Relaxed structures from a DFT study of the gas-phase ligand exchange NbCl5 + SiH(CH3)3 → NbHCl4 + SiCl(CH3)3

They can include metastable forms and fragments. Learned potentials proposed many of the starting structures.

The reactants' complex (3 C, 5 Cl, 10 H, 1 Nb and 1 Si atoms, singlet), relaxed in ωB97X-D3(BJ):
20
pbc="F F F"
Nb -0.019 0.633 2.564
Cl 1.526 2.165 1.791
Cl -1.661 1.896 1.527
Cl 1.702 -0.877 2.814
Cl -1.499 -1.138 2.582
Cl -0.246 1.339 4.679
C 0.389 1.425 -1.557
H 0.265 1.351 -2.65
H 1.418 1.752 -1.347
H -0.302 2.195 -1.182
Si 0.038 -0.221 -0.777
H 0.235 -0.041 0.713
C -1.705 -0.808 -1.018
H -2.427 -0.068 -0.644
H -1.895 -0.967 -2.092
H -1.88 -1.759 -0.492
C 1.315 -1.515 -1.166
H 1.299 -1.765 -2.239
H 1.122 -2.437 -0.596
H 2.324 -1.158 -0.91
